Relaxed structures: Mg4Ni5Sn6

One point defect at a time was put into Mg4Ni5Sn6: Mg vacancy (site 3 of 4); Mg vacancy (site 4 of 4). The perfect cell has 45 atoms. Its lattice was held, and the atoms relaxed.

Mg4Ni5Sn6 (Cm), relaxed in r2SCAN:
{"group": "Cm", "cell": {"a": 7.442, "b": 4.296, "c": 17.821, "beta": 98.0}, "sites": [["Mg", "2a", 0.1012, 0.5, 0.8042], ["Mg", "2a", 0.2017, 0, 0.6049], ["Mg", "2a", 0.3027, 0.5, 0.4073], ["Mg", "2a", 0.4996, 0.5, 0.9996], ["Ni", "2a", 0.0519, 0.5, 0.6551], ["Ni", "2a", 0.1524, 0, 0.4563], ["Ni", "2a", 0.2506, 0.5, 0.2502], ["Ni", "2a", 0.3516, 0, 0.0555], ["Ni", "2a", 0.4508, 0.5, 0.8528], ["Sn", "2a", 0.002, 0.5, 0.5061], ["Sn", "2a", 0.1036, 0, 0.3104], ["Sn", "2a", 0.198, 0.5, 0.0951], ["Sn", "2a", 0.3007, 0, 0.9036], ["Sn", "2a", 0.4012, 0.5, 0.704], ["Sn", "2a", 0.4015, 0, 0.2031]]}

Mg4Ni5Sn6 (Cm), relaxed in PBEsol:
{"group": "Cm", "cell": {"a": 7.412, "b": 4.279, "c": 17.753, "beta": 98.0}, "sites": [["Mg", "2a", 0.0003, 0, 0.0003], ["Mg", "2a", 0.1974, 0, 0.5929], ["Mg", "2a", 0.2983, 0.5, 0.3949], ["Mg", "2a", 0.3988, 0, 0.1958], ["Ni", "2a", 0.0492, 0, 0.1471], ["Ni", "2a", 0.1484, 0.5, 0.9447], ["Ni", "2a", 0.2495, 0, 0.7499], ["Ni", "2a", 0.3476, 0.5, 0.5436], ["Ni", "2a", 0.4481, 0, 0.3449], ["Sn", "2a", 0.0986, 0.5, 0.797], ["Sn", "2a", 0.0988, 0, 0.2959], ["Sn", "2a", 0.1992, 0.5, 0.0964], ["Sn", "2a", 0.3019, 0, 0.9047], ["Sn", "2a", 0.3965, 0.5, 0.6897], ["Sn", "2a", 0.498, 0, 0.4939]]}

Mg4Ni5Sn6 (Cm), relaxed in r2SCAN+rVV10:
{"group": "Cm", "cell": {"a": 7.414, "b": 4.281, "c": 17.758, "beta": 98.0}, "sites": [["Mg", "2a", 0.1012, 0.5, 0.8043], ["Mg", "2a", 0.2017, 0, 0.6049], ["Mg", "2a", 0.3026, 0.5, 0.4071], ["Mg", "2a", 0.4997, 0.5, 0.9997], ["Ni", "2a", 0.0519, 0.5, 0.6551], ["Ni", "2a", 0.1524, 0, 0.4562], ["Ni", "2a", 0.2506, 0.5, 0.2502], ["Ni", "2a", 0.3516, 0, 0.0555], ["Ni", "2a", 0.4508, 0.5, 0.8528], ["Sn", "2a", 0.0019, 0.5, 0.506], ["Sn", "2a", 0.1035, 0, 0.3103], ["Sn", "2a", 0.1981, 0.5, 0.0953], ["Sn", "2a", 0.3008, 0, 0.9037], ["Sn", "2a", 0.4012, 0.5, 0.704], ["Sn", "2a", 0.4015, 0, 0.2031]]}

A neutral Mg vacancy (site 3 of 4) in Mg4Ni5Sn6 (Cm), 45-atom cell, relaxed in r2SCAN:
44
Lattice="6.4446 -3.7208 0 6.4446 3.7208 0 -2.1482 1.2403 17.6475" pbc="T T T"
Ni 2.145 -1.238 0.968
Ni 6.446 -1.237 0.972
Ni 4.294 2.478 0.972
Sn 4.295 -2.479 1.665
Sn 2.145 1.241 1.659
Sn 6.443 1.243 1.659
Sn 2.151 -1.242 3.579
Sn 6.447 -1.243 3.581
Sn 4.3 2.48 3.581
Ni 4.3 -2.482 4.411
Ni 2.152 1.239 4.412
Ni 6.447 1.238 4.412
Sn 0.001 0 5.483
Sn 4.298 -0.001 5.482
Sn 8.594 -0.001 5.482
Mg 4.299 -2.482 7.198
Mg 2.149 1.24 7.197
Mg 6.445 1.24 7.197
Ni 0.007 -0.004 8.063
Ni 4.294 -0.003 8.063
Ni 8.595 0.004 8.063
Sn 6.445 -1.241 8.948
Sn 4.298 2.481 8.948
Sn 2.147 -1.239 8.971
Mg -0.006 0.003 10.691
Mg 4.302 0.002 10.693
Mg 8.594 -0.006 10.693
Ni 2.149 -1.241 11.614
Ni 6.447 -1.239 11.57
Ni 4.296 2.478 11.57
Sn 4.272 -2.466 12.447
Sn 2.145 1.211 12.445
Sn 6.468 1.258 12.445
Mg 6.443 -1.238 14.192
Mg 4.294 2.481 14.192
Ni 4.25 -2.453 15.028
Ni 2.146 1.188 15.031
Ni 6.489 1.268 15.031
Sn 0 0 15.909
Sn 4.291 -0.002 15.909
Sn 8.592 0.006 15.909
Mg 4.294 -2.479 17.621
Mg 2.147 1.242 17.622
Mg 6.443 1.24 17.622

A neutral Mg vacancy (site 3 of 4) in Mg4Ni5Sn6 (Cm), 45-atom cell, relaxed in PBEsol:
44
Lattice="6.419 -3.706 0 6.419 3.706 0 -2.1397 1.2353 17.5801" pbc="T T T"
Ni 2.14 -1.235 0.957
Ni 6.417 -1.234 0.959
Ni 4.277 2.472 0.959
Sn 4.278 -2.47 1.656
Sn 2.137 1.236 1.658
Sn 6.417 1.237 1.658
Sn 2.142 -1.237 3.562
Sn 6.42 -1.237 3.563
Sn 4.282 2.471 3.563
Ni 4.282 -2.472 4.391
Ni 2.142 1.235 4.392
Ni 6.421 1.233 4.392
Sn 0.001 0 5.461
Sn 4.28 0 5.46
Sn 8.559 -0.001 5.46
Mg 4.282 -2.472 7.166
Mg 2.14 1.235 7.165
Mg 6.419 1.235 7.165
Ni 0.006 -0.004 8.035
Ni 4.277 -0.003 8.035
Ni 8.56 0.004 8.035
Sn 2.139 -1.235 8.933
Sn 6.419 -1.237 8.916
Sn 4.281 2.471 8.916
Mg -0.009 0.005 10.656
Mg 4.289 0.004 10.657
Mg 8.56 -0.011 10.657
Ni 6.421 -1.234 11.531
Ni 4.28 2.468 11.531
Ni 2.141 -1.236 11.557
Sn 4.244 -2.45 12.411
Sn 2.137 1.193 12.409
Sn 6.454 1.259 12.409
Mg 6.417 -1.233 14.139
Mg 4.277 2.471 14.139
Ni 4.249 -2.453 14.976
Ni 2.138 1.203 14.979
Ni 6.446 1.253 14.979
Sn 0.02 -0.012 15.84
Sn 4.254 -0.014 15.84
Sn 8.558 0.029 15.84
Mg -2.133 1.231 17.555
Mg 2.138 1.246 17.556
Mg 6.409 1.231 17.556

A neutral Mg vacancy (site 4 of 4) in Mg4Ni5Sn6 (Cm), 45-atom cell, relaxed in r2SCAN:
44
Lattice="6.4446 -3.7208 0 6.4446 3.7208 0 -2.1482 1.2403 17.6475" pbc="T T T"
Ni 2.149 -1.241 0.978
Ni 6.444 -1.237 0.969
Ni 4.293 2.48 0.969
Sn 4.296 -2.48 1.683
Sn 2.145 1.241 1.681
Sn 6.442 1.243 1.681
Sn 2.152 -1.243 3.587
Sn 6.446 -1.239 3.582
Sn 4.296 2.479 3.582
Ni 4.304 -2.485 4.43
Ni 2.145 1.238 4.428
Ni 6.445 1.244 4.428
Sn -0.001 0 5.509
Sn 4.296 -0.001 5.492
Sn 8.593 0.001 5.492
Mg 4.288 -2.476 7.21
Mg 2.159 1.245 7.21
Mg 6.446 1.229 7.21
Ni 0.003 -0.002 8.087
Ni 4.299 0.001 8.067
Ni 8.593 -0.003 8.067
Sn 6.443 -1.284 8.963
Sn 2.114 -1.22 8.964
Sn 4.333 2.504 8.963
Mg 4.298 0.001 10.675
Mg 8.593 -0.002 10.675
Ni 6.446 -1.286 11.549
Ni 2.113 -1.22 11.546
Ni 4.336 2.502 11.549
Sn 4.296 -2.48 12.391
Sn 2.146 1.238 12.393
Sn 6.446 1.243 12.393
Mg 2.149 -1.241 14.177
Mg 6.444 -1.237 14.178
Mg 4.293 2.48 14.178
Ni 4.296 -2.48 15.031
Ni 2.147 1.241 15.033
Ni 6.444 1.241 15.033
Sn -0.001 0.001 15.932
Sn 4.294 0.002 15.928
Sn 8.59 0.001 15.928
Mg 4.296 -2.48 17.629
Mg 2.144 1.239 17.629
Mg 6.444 1.245 17.629

A neutral Mg vacancy (site 4 of 4) in Mg4Ni5Sn6 (Cm), 45-atom cell, relaxed in PBEsol:
44
Lattice="6.419 -3.706 0 6.419 3.706 0 -2.1397 1.2353 17.5801" pbc="T T T"
Ni 2.14 -1.236 0.967
Ni 6.418 -1.232 0.96
Ni 4.276 2.47 0.96
Sn 4.278 -2.47 1.678
Sn 2.137 1.236 1.676
Sn 6.417 1.237 1.676
Sn 2.143 -1.237 3.571
Sn 6.42 -1.235 3.566
Sn 4.279 2.47 3.566
Ni 4.285 -2.474 4.41
Ni 2.138 1.234 4.409
Ni 6.42 1.237 4.409
Sn 0 0 5.483
Sn 4.279 -0.001 5.472
Sn 8.559 0 5.472
Mg 4.268 -2.464 7.181
Mg 2.153 1.241 7.18
Mg 6.421 1.22 7.18
Ni 0.003 -0.002 8.049
Ni 4.282 0.001 8.042
Ni 8.559 -0.003 8.042
Sn 6.418 -1.291 8.941
Sn 2.096 -1.21 8.942
Sn 4.327 2.5 8.941
Mg 4.281 0.001 10.641
Mg 8.558 -0.002 10.641
Ni 6.42 -1.256 11.511
Ni 2.124 -1.226 11.508
Ni 4.298 2.481 11.511
Sn 4.305 -2.485 12.336
Sn 2.112 1.218 12.338
Sn 6.42 1.268 12.338
Mg 2.148 -1.24 14.12
Mg 6.418 -1.223 14.122
Mg 4.268 2.465 14.122
Ni 4.282 -2.472 14.973
Ni 2.135 1.234 14.974
Ni 6.418 1.24 14.974
Sn -0.001 0.001 15.867
Sn 4.277 0.002 15.867
Sn 8.556 0.001 15.867
Mg 4.279 -2.47 17.562
Mg 2.136 1.234 17.562
Mg 6.418 1.239 17.562

A neutral Mg vacancy (site 4 of 4) in Mg4Ni5Sn6 (Cm), 45-atom cell, relaxed in r2SCAN+rVV10:
44
Lattice="6.4209 -3.7071 0 6.4209 3.7071 0 -2.1403 1.2357 17.5852" pbc="T T T"
Ni 2.141 -1.236 0.975
Ni 6.42 -1.232 0.965
Ni 4.277 2.47 0.965
Sn 4.28 -2.471 1.68
Sn 2.137 1.236 1.678
Sn 6.419 1.238 1.678
Sn 2.144 -1.238 3.574
Sn 6.422 -1.235 3.569
Sn 4.28 2.47 3.569
Ni 4.288 -2.476 4.415
Ni 2.137 1.233 4.414
Ni 6.421 1.24 4.414
Sn -0.001 0 5.49
Sn 4.28 -0.001 5.472
Sn 8.562 0.001 5.472
Mg 4.272 -2.467 7.182
Mg 2.151 1.24 7.182
Mg 6.423 1.224 7.182
Ni 4.283 0.001 8.039
Ni 8.561 -0.003 8.039
Ni 0.003 -0.002 8.062
Sn 6.419 -1.28 8.932
Sn 2.105 -1.216 8.932
Sn 4.318 2.495 8.932
Mg 4.282 0.001 10.638
Mg 8.561 -0.002 10.638
Ni 6.422 -1.288 11.507
Ni 2.099 -1.212 11.503
Ni 4.327 2.497 11.507
Sn 4.278 -2.47 12.345
Sn 2.14 1.234 12.348
Sn 6.422 1.236 12.348
Mg 2.14 -1.236 14.126
Mg 6.42 -1.233 14.127
Mg 4.278 2.471 14.127
Ni 4.28 -2.471 14.978
Ni 2.139 1.236 14.979
Ni 6.42 1.236 14.979
Sn -0.001 0.001 15.877
Sn 4.278 0.002 15.873
Sn 8.559 0.001 15.873
Mg 4.281 -2.471 17.568
Mg 2.136 1.234 17.568
Mg 6.42 1.24 17.568
